Relaxed surfaces of PtTi15O32 (I-4m2)

Miller indices refer to the conventional cell with roughly a = 7.6 Å, c = 19.2 Å. A slab's termination, or an adsorbate's site, needn't be the most stable one. Unless it was free, the lattice is the bulk crystal's, which may come from another functional.

A (101) slab with NH3 added as an adsorbate (3 H, 1 N, 64 O, 2 Pt and 30 Ti atoms), relaxed in r2SCAN+U with the first 28 atoms held:
100
Lattice="7.6024 0 0 -3.8012 10.2981 0 0 0 27.7098" pbc="T T F"
O 1.912 2.025 6.116
O 5.693 2.027 6.116
O 0.002 7.18 6.078
O 3.803 7.185 6.115
O 0 4.162 6.726
O 3.799 4.176 6.739
O -1.896 9.337 6.722
O 1.891 9.339 6.724
Ti 1.899 3.65 6.913
Ti 5.705 3.65 6.915
Ti -0.001 8.799 6.894
Ti 3.802 8.839 6.911
O 0.001 0.468 7.512
O 3.802 0.461 7.516
O -1.896 5.614 7.482
O 1.897 5.616 7.483
Ti -0.003 6 7.529
Ti 3.798 6.002 7.527
Ti 1.906 0.844 7.572
Ti 5.687 0.844 7.574
O -0.003 7.862 8.416
O 3.797 7.947 8.438
O 1.9 2.737 8.453
O 5.699 2.739 8.455
O 1.917 0.502 9.605
O 5.686 0.502 9.605
O 0 5.621 9.595
O 3.801 5.63 9.599
Ti 1.902 2.287 10.419
Ti 5.699 2.288 10.419
Ti -0.003 7.36 10.394
Pt 3.799 7.469 10.374
O -0.003 2.669 10.501
O 3.798 2.696 10.5
O -1.855 7.812 10.486
O 1.85 7.811 10.485
O 1.897 4.152 11.087
O 5.703 4.152 11.089
O -0.001 9.3 11.051
O 3.8 9.34 11.087
Ti -0.003 4.536 11.176
Ti 3.798 4.557 11.19
Ti -1.868 9.712 11.162
Ti 1.861 9.711 11.161
O 1.906 1.216 11.976
O 5.684 1.217 11.977
O -0.005 6.336 11.979
O 3.798 6.368 12.015
O 0 4.163 13.114
O 3.801 4.194 13.147
O -1.873 9.338 13.111
O 1.874 9.338 13.11
Ti 5.703 0.844 13.949
Ti 3.8 6.03 13.939
Ti 1.896 0.842 13.954
O -0.005 1.216 14.024
Ti -0.002 5.974 13.951
O -1.893 6.381 14.034
O 1.885 6.381 14.032
O 3.797 1.24 14.058
O 3.799 7.883 14.545
O 1.898 2.711 14.584
O 5.699 2.711 14.587
O -0.002 7.864 14.57
Ti -1.895 8.262 14.639
Ti 1.883 8.259 14.637
Ti -0.005 3.121 14.662
Ti 3.795 3.113 14.697
O -0.006 4.866 15.497
O 3.795 4.947 15.513
O -1.912 10.028 15.502
O 1.899 10.026 15.501
O 0.004 2.618 16.599
O -1.904 7.77 16.574
O 1.902 7.768 16.575
O 3.794 2.63 16.663
Pt 3.794 4.465 17.505
Ti -1.883 9.618 17.523
Ti 1.875 9.624 17.51
O -0.007 10.008 17.546
Ti -0.005 4.39 17.584
O 1.842 4.801 17.614
O 5.749 4.797 17.612
O 3.796 9.965 17.57
Ti -0.005 1.622 18.089
Ti -1.884 6.812 18.078
Ti 1.872 6.817 18.083
O 1.878 1.13 18.325
O 5.714 1.135 18.306
Ti 3.792 1.694 18.325
O -0.006 6.298 18.279
O 3.796 6.314 18.332
O -0.009 3.191 19
O -1.869 8.407 18.955
O 1.838 8.417 18.956
O 3.795 3.309 19.149
H 0.401 10.043 20.243
N 3.831 0.688 20.344
H 2.901 0.608 20.74
H 4.416 1.192 21.001

A (101) slab with NH3 added as an adsorbate (3 H, 1 N, 64 O, 2 Pt and 30 Ti atoms), relaxed in r2SCAN+U with the first 28 atoms held:
100
Lattice="7.6024 0 0 -3.8012 10.2981 0 0 0 27.7098" pbc="T T F"
O 3.799 3.46 6.078
O -0.002 3.41 6.21
O -1.907 8.589 6.232
O 1.904 8.591 6.233
O 1.904 1.313 6.838
O 5.697 1.312 6.839
O 0 6.462 6.882
O 3.803 6.457 6.867
Ti -0.002 1.817 7.027
Ti 3.797 1.888 6.958
Ti -1.873 6.985 7.044
Ti 1.872 6.982 7.045
O 1.847 4.974 7.616
O 5.755 4.97 7.615
O -0.002 10.183 7.606
O 3.802 10.163 7.621
Ti -0.002 4.581 7.687
Pt 3.801 4.644 7.73
Ti -1.89 9.804 7.683
Ti 1.89 9.804 7.68
O 0.001 2.748 8.573
O 3.8 2.781 8.55
O -1.884 7.918 8.575
O 1.884 7.916 8.575
O 0 4.987 9.749
O -1.895 10.171 9.718
O 1.895 10.171 9.718
O 3.801 5.056 9.757
Ti 0 3.238 10.539
Ti -1.88 8.378 10.529
Ti 1.88 8.377 10.527
O 1.902 2.834 10.628
O 5.704 2.834 10.627
Ti 3.8 3.25 10.577
O 0.002 7.981 10.615
O 3.803 7.996 10.623
O 0.001 1.337 11.189
O 3.802 1.365 11.173
O -1.885 6.518 11.193
O 1.887 6.517 11.19
Ti 1.901 0.961 11.257
Ti 5.709 0.962 11.256
Ti 0.005 6.098 11.305
Ti 3.806 6.174 11.292
O 0.006 4.283 12.111
O 3.805 4.308 12.103
O -1.866 9.442 12.091
O 1.877 9.44 12.091
O 1.912 1.321 13.222
O 5.691 1.321 13.22
O 3.799 6.478 13.207
O 0.005 6.461 13.265
Ti -1.857 9.822 14.042
Ti 1.865 9.82 14.037
O 5.709 4.301 14.148
Ti 0.004 4.685 14.057
Ti 3.803 4.693 14.07
O 3.807 9.444 14.115
O 1.903 4.3 14.152
O 0.006 9.432 14.186
Ti 1.901 2.405 14.745
Ti 5.712 2.408 14.741
O 0.004 2.787 14.656
O 3.805 2.812 14.674
O -1.847 7.931 14.726
O 1.857 7.934 14.739
Pt 3.806 7.58 14.837
Ti 0.005 7.483 14.893
O 1.905 0.648 15.609
O 5.714 0.649 15.606
O 0.006 5.755 15.674
O 3.808 5.75 15.681
O 1.889 2.894 16.69
O 5.724 2.894 16.689
O 3.819 8.096 16.73
O -0.003 8.004 16.832
O 3.809 0.635 17.631
Ti 1.921 1.044 17.617
Ti 5.696 1.037 17.6
O 0.009 0.679 17.678
Ti 3.807 6.192 17.737
O -1.889 5.811 17.782
O 1.901 5.815 17.779
Ti 0.004 6.24 17.757
Ti 1.892 3.833 18.203
Ti 5.721 3.828 18.205
Ti 3.811 9.041 18.224
O 0.004 4.317 18.447
O 3.806 4.348 18.418
Ti 0.006 9.032 18.397
O -1.91 9.533 18.445
O 1.926 9.526 18.421
O 1.958 2.22 19.066
O 5.651 2.211 19.064
O 3.807 7.419 19.104
O 0.01 7.377 19.201
H 4.33 0.653 20.34
N 0.066 10.048 20.43
H -0.862 10.22 20.8
H 0.584 9.493 21.102

A (101) slab with NH3 added as an adsorbate (3 H, 1 N, 64 O, 2 Pt and 30 Ti atoms), relaxed in r2SCAN+U with the first 28 atoms held:
100
Lattice="7.6024 0 0 -3.8012 10.2981 0 0 0 27.7098" pbc="T T F"
O 3.799 3.46 6.078
O -0.002 3.41 6.21
O -1.907 8.589 6.232
O 1.904 8.591 6.233
O 1.904 1.313 6.838
O 5.697 1.312 6.839
O 0 6.462 6.882
O 3.803 6.457 6.867
Ti -0.002 1.817 7.027
Ti 3.797 1.888 6.958
Ti -1.873 6.985 7.044
Ti 1.872 6.982 7.045
O 1.847 4.974 7.616
O 5.755 4.97 7.615
O -0.002 10.183 7.606
O 3.802 10.163 7.621
Ti -0.002 4.581 7.687
Pt 3.801 4.644 7.73
Ti -1.89 9.804 7.683
Ti 1.89 9.804 7.68
O 0.001 2.748 8.573
O 3.8 2.781 8.55
O -1.884 7.918 8.575
O 1.884 7.916 8.575
O 0 4.987 9.749
O -1.895 10.171 9.718
O 1.895 10.171 9.718
O 3.801 5.056 9.757
Ti -0.002 3.223 10.539
Ti -1.882 8.381 10.531
Ti 1.881 8.392 10.528
O 1.903 2.828 10.628
O 5.703 2.828 10.626
Ti 3.802 3.245 10.573
O 0.003 7.984 10.613
O 3.802 8.003 10.625
O 0 1.335 11.199
O 3.802 1.363 11.189
O -1.887 6.519 11.175
O 1.888 6.519 11.184
Ti 1.903 0.953 11.265
Ti 5.706 0.957 11.285
Ti 0.004 6.101 11.274
Ti 3.801 6.181 11.283
O -0.002 4.271 12.107
O 3.81 4.304 12.101
O -1.869 9.443 12.092
O 1.877 9.451 12.093
O 1.905 1.322 13.238
O -0.01 6.448 13.224
O 3.811 6.474 13.197
O 5.696 1.333 13.261
Ti -0.004 4.646 14.037
Ti 3.805 4.674 14.048
O 1.9 4.276 14.137
O 3.804 9.463 14.112
Ti -1.863 9.831 14.062
Ti 1.869 9.858 14.061
O 5.707 4.287 14.168
O 0.004 9.438 14.165
O -0.001 2.789 14.707
O 3.804 2.808 14.706
O -1.851 7.935 14.717
O 1.856 7.929 14.692
Ti 1.905 2.397 14.768
Ti 5.703 2.408 14.849
Ti 0.011 7.488 14.781
Pt 3.8 7.592 14.814
O 1.91 0.632 15.636
O 5.699 0.628 15.65
O 0.02 5.771 15.629
O 3.79 5.762 15.643
O 1.904 2.872 16.702
O 0.02 8.023 16.74
O 3.786 8.122 16.713
O 5.699 2.871 16.778
Ti -0.002 6.19 17.648
O 3.804 0.645 17.722
O 0 0.659 17.737
Ti 1.912 1.04 17.675
Ti 5.693 1.071 17.692
O -1.893 5.789 17.664
O 1.901 5.822 17.713
Ti 3.809 6.181 17.671
Ti 1.899 3.842 18.19
Ti 0.008 8.974 18.241
Ti 3.795 9.021 18.236
Ti 5.712 3.867 18.364
O 0.024 4.342 18.409
O 3.784 4.362 18.414
O -1.896 9.508 18.449
O 1.895 9.491 18.469
O 5.694 2.207 19.144
O 1.916 2.251 19.085
O -0.05 7.355 19.11
O 3.848 7.371 19.076
N 5.751 4.812 20.434
H -1.463 5.752 20.39
H 4.824 4.883 20.836
H -1.274 4.258 21.055

A (101) slab with NH3 added as an adsorbate (3 H, 1 N, 64 O, 2 Pt and 30 Ti atoms), relaxed in r2SCAN+U with the first 28 atoms held:
100
Lattice="7.6024 0 0 -3.8012 10.2981 0 0 0 27.7098" pbc="T T F"
O 1.912 2.025 6.116
O 5.693 2.027 6.116
O 0.002 7.18 6.078
O 3.803 7.185 6.115
O 0 4.162 6.726
O 3.799 4.176 6.739
O -1.896 9.337 6.722
O 1.891 9.339 6.724
Ti 1.899 3.65 6.913
Ti 5.705 3.65 6.915
Ti -0.001 8.799 6.894
Ti 3.802 8.839 6.911
O 0.001 0.468 7.512
O 3.802 0.461 7.516
O -1.896 5.614 7.482
O 1.897 5.616 7.483
Ti -0.003 6 7.529
Ti 3.798 6.002 7.527
Ti 1.906 0.844 7.572
Ti 5.687 0.844 7.574
O -0.003 7.862 8.416
O 3.797 7.947 8.438
O 1.9 2.737 8.453
O 5.699 2.739 8.455
O 1.917 0.502 9.605
O 5.686 0.502 9.605
O 0 5.621 9.595
O 3.801 5.63 9.599
Ti 1.901 2.257 10.412
Ti 5.704 2.283 10.42
Ti -0.007 7.366 10.39
Pt 3.8 7.475 10.374
O 0 2.661 10.501
O 3.798 2.691 10.498
O -1.854 7.815 10.485
O 1.849 7.812 10.492
O 5.704 4.148 11.068
O 1.898 4.154 11.077
O -0.001 9.299 11.071
O 3.8 9.338 11.095
Ti 0.004 4.526 11.162
Ti 3.794 4.544 11.155
Ti -1.868 9.705 11.221
Ti 1.86 9.717 11.17
O 1.907 1.209 11.978
O 5.69 1.215 11.978
O -0.021 6.335 11.979
O 3.819 6.38 12.017
O -0.01 4.16 13.096
O 3.814 4.198 13.104
O 1.885 9.339 13.127
O -1.885 9.325 13.155
Ti -0.006 5.986 13.924
Ti 3.807 6.075 13.915
Ti 1.898 0.779 13.972
Ti 5.713 0.838 13.972
O 0.001 1.203 14.023
O 3.802 1.22 14.042
O 1.883 6.411 14.002
O -1.893 6.369 14.094
O 1.906 2.708 14.549
O 5.702 2.711 14.575
Ti 0.019 3.104 14.629
Ti 3.786 3.11 14.583
O -0.006 7.864 14.582
O 3.798 7.87 14.61
Ti 1.87 8.265 14.651
Ti -1.886 8.231 14.822
O 0.058 4.849 15.466
O 3.718 4.908 15.461
O 1.91 10.044 15.534
O -1.908 10.059 15.55
O 0.025 2.594 16.589
O 3.8 2.613 16.618
O 1.842 7.802 16.583
O -1.862 7.829 16.678
Pt 3.796 4.489 17.414
O 5.751 4.809 17.413
Ti -0.035 4.421 17.48
O 1.843 4.785 17.607
Ti -1.913 9.511 17.594
Ti 1.94 9.611 17.564
O 3.812 9.989 17.644
O -0.001 10.075 17.612
Ti 3.784 1.614 18.111
Ti 0.02 1.68 18.127
Ti 1.853 6.798 18.061
O 3.757 6.328 18.184
O 5.696 1.156 18.344
O 0.004 6.268 18.294
O 1.931 1.221 18.384
Ti -1.88 6.67 18.494
O -0.08 3.254 18.974
O 1.901 8.39 18.957
O -1.91 8.431 19.057
O 3.916 3.436 19.161
H 4.627 3.897 19.666
N -2.029 5.675 20.171
H -1.196 5.303 20.611
H 4.932 6.003 20.883

A (101) slab with NH3 added as an adsorbate (3 H, 1 N, 64 O, 2 Pt and 30 Ti atoms), relaxed in r2SCAN+U with the first 28 atoms held:
100
Lattice="7.6024 0 0 -3.8012 10.2981 0 0 0 27.7098" pbc="T T F"
O 1.912 2.025 6.116
O 5.693 2.027 6.116
O 0.002 7.18 6.078
O 3.803 7.185 6.115
O 0 4.162 6.726
O 3.799 4.176 6.739
O -1.896 9.337 6.722
O 1.891 9.339 6.724
Ti 1.899 3.65 6.913
Ti 5.705 3.65 6.915
Ti -0.001 8.799 6.894
Ti 3.802 8.839 6.911
O 0.001 0.468 7.512
O 3.802 0.461 7.516
O -1.896 5.614 7.482
O 1.897 5.616 7.483
Ti -0.003 6 7.529
Ti 3.798 6.002 7.527
Ti 1.906 0.844 7.572
Ti 5.687 0.844 7.574
O -0.003 7.862 8.416
O 3.797 7.947 8.438
O 1.9 2.737 8.453
O 5.699 2.739 8.455
O 1.917 0.502 9.605
O 5.686 0.502 9.605
O 0 5.621 9.595
O 3.801 5.63 9.599
Ti 1.903 2.287 10.419
Ti 5.699 2.288 10.419
Ti -0.003 7.36 10.394
Pt 3.799 7.469 10.374
O -0.003 2.669 10.501
O 3.798 2.695 10.5
O -1.855 7.812 10.485
O 1.85 7.812 10.485
O 1.897 4.152 11.086
O 5.703 4.152 11.088
O -0.001 9.3 11.051
O 3.801 9.34 11.087
Ti -0.003 4.535 11.175
Ti 3.798 4.557 11.189
Ti -1.868 9.712 11.162
Ti 1.861 9.711 11.162
O 1.906 1.216 11.976
O 5.685 1.216 11.977
O -0.005 6.335 11.978
O 3.798 6.368 12.014
O 0 4.163 13.114
O 3.801 4.195 13.145
O -1.874 9.338 13.111
O 1.875 9.337 13.11
Ti 3.801 6.03 13.938
Ti 1.896 0.841 13.954
Ti 5.704 0.843 13.95
O -0.004 1.214 14.025
Ti -0.002 5.974 13.95
O -1.892 6.381 14.033
O 1.885 6.38 14.032
O 3.798 1.238 14.057
O 3.799 7.883 14.545
O 1.899 2.711 14.582
O 5.699 2.711 14.584
O -0.002 7.864 14.568
Ti -1.894 8.261 14.639
Ti 1.883 8.259 14.637
Ti -0.005 3.12 14.661
Ti 3.796 3.112 14.695
O -0.006 4.864 15.496
O 3.796 4.948 15.51
O -1.91 10.027 15.503
O 1.899 10.025 15.501
O 0.003 2.616 16.598
O -1.902 7.768 16.573
O 1.902 7.766 16.575
O 3.796 2.628 16.659
Pt 3.796 4.464 17.5
Ti -1.88 9.615 17.524
Ti 1.879 9.62 17.513
Ti -0.004 4.388 17.583
O 1.843 4.799 17.608
O 5.75 4.794 17.61
O -0.005 10.004 17.551
O 3.797 9.963 17.571
Ti -0.004 1.62 18.088
Ti -1.883 6.809 18.078
Ti 1.873 6.813 18.081
O 1.881 1.131 18.321
O 5.716 1.135 18.308
Ti 3.794 1.694 18.32
O -0.004 6.294 18.281
O 3.797 6.311 18.328
O -0.007 3.189 19
O -1.869 8.403 18.955
O 1.848 8.412 18.956
O 3.796 3.31 19.142
H 0.362 10.055 20.264
N 3.848 0.721 20.353
H 2.937 0.711 20.797
H 4.493 1.211 20.962

A (101) slab (64 O, 2 Pt and 30 Ti atoms), relaxed in r2SCAN+U with the first 28 atoms held:
96
Lattice="7.6024 0 0 -3.8012 10.2981 0 0 0 27.7098" pbc="T T F"
O 1.912 2.025 6.116
O 5.693 2.027 6.116
O 0.002 7.18 6.078
O 3.803 7.185 6.115
O 0 4.162 6.726
O 3.799 4.176 6.739
O -1.896 9.337 6.722
O 1.891 9.339 6.724
Ti 1.899 3.65 6.913
Ti 5.705 3.65 6.915
Ti -0.001 8.799 6.894
Ti 3.802 8.839 6.911
O 0.001 0.468 7.512
O 3.802 0.461 7.516
O -1.896 5.614 7.482
O 1.897 5.616 7.483
Ti -0.003 6 7.529
Ti 3.798 6.002 7.527
Ti 1.906 0.844 7.572
Ti 5.687 0.844 7.574
O -0.003 7.862 8.416
O 3.797 7.947 8.438
O 1.9 2.737 8.453
O 5.699 2.739 8.455
O 1.917 0.502 9.605
O 5.686 0.502 9.605
O 0 5.621 9.595
O 3.801 5.63 9.599
Ti 1.9 2.28 10.421
Ti 5.701 2.281 10.422
Ti -0.002 7.359 10.395
Pt 3.799 7.472 10.376
O -0.003 2.665 10.502
O 3.798 2.691 10.501
O -1.854 7.813 10.488
O 1.849 7.812 10.488
O 1.896 4.151 11.079
O 5.703 4.151 11.081
O -0.001 9.301 11.059
O 3.801 9.338 11.09
Ti -0.003 4.533 11.174
Ti 3.798 4.554 11.166
Ti -1.867 9.715 11.169
Ti 1.861 9.714 11.17
O 1.901 1.211 11.979
O 5.69 1.211 11.979
O -0.004 6.331 11.98
O 3.799 6.369 12.015
O 0.001 4.154 13.112
O 3.8 4.195 13.116
O -1.878 9.331 13.123
O 1.879 9.33 13.123
Ti 0 5.963 13.949
Ti 3.801 6.046 13.935
Ti 1.894 0.823 13.972
Ti 5.705 0.823 13.971
O -0.004 1.195 14.039
O 3.797 1.228 14.04
O -1.89 6.377 14.039
O 1.884 6.376 14.039
O 1.898 2.705 14.57
O 5.699 2.705 14.57
Ti 3.796 3.116 14.619
O -0.002 7.857 14.575
O 3.8 7.876 14.564
Ti -0.005 3.11 14.663
Ti -1.886 8.257 14.66
Ti 1.877 8.257 14.66
O -0.006 4.846 15.493
O 3.798 4.921 15.489
O -1.897 10.02 15.523
O 1.885 10.019 15.523
O -0.002 2.583 16.606
O 3.798 2.594 16.601
O -1.89 7.753 16.587
O 1.89 7.752 16.588
Pt 3.798 4.426 17.483
Ti -0.003 4.357 17.581
O 1.846 4.758 17.59
O 5.75 4.758 17.595
Ti -1.889 9.579 17.577
Ti 1.883 9.579 17.577
O 3.796 9.945 17.606
O -0.006 9.963 17.629
Ti -0.005 1.602 18.115
Ti -1.877 6.77 18.082
Ti 1.875 6.77 18.083
Ti 3.796 1.696 18.179
O 1.899 1.118 18.326
O 5.695 1.118 18.325
O -0.002 6.263 18.273
O 3.8 6.256 18.303
O -0.004 3.177 19.002
O -1.91 8.35 18.97
O 1.899 8.35 18.969
O 3.795 3.237 19.119
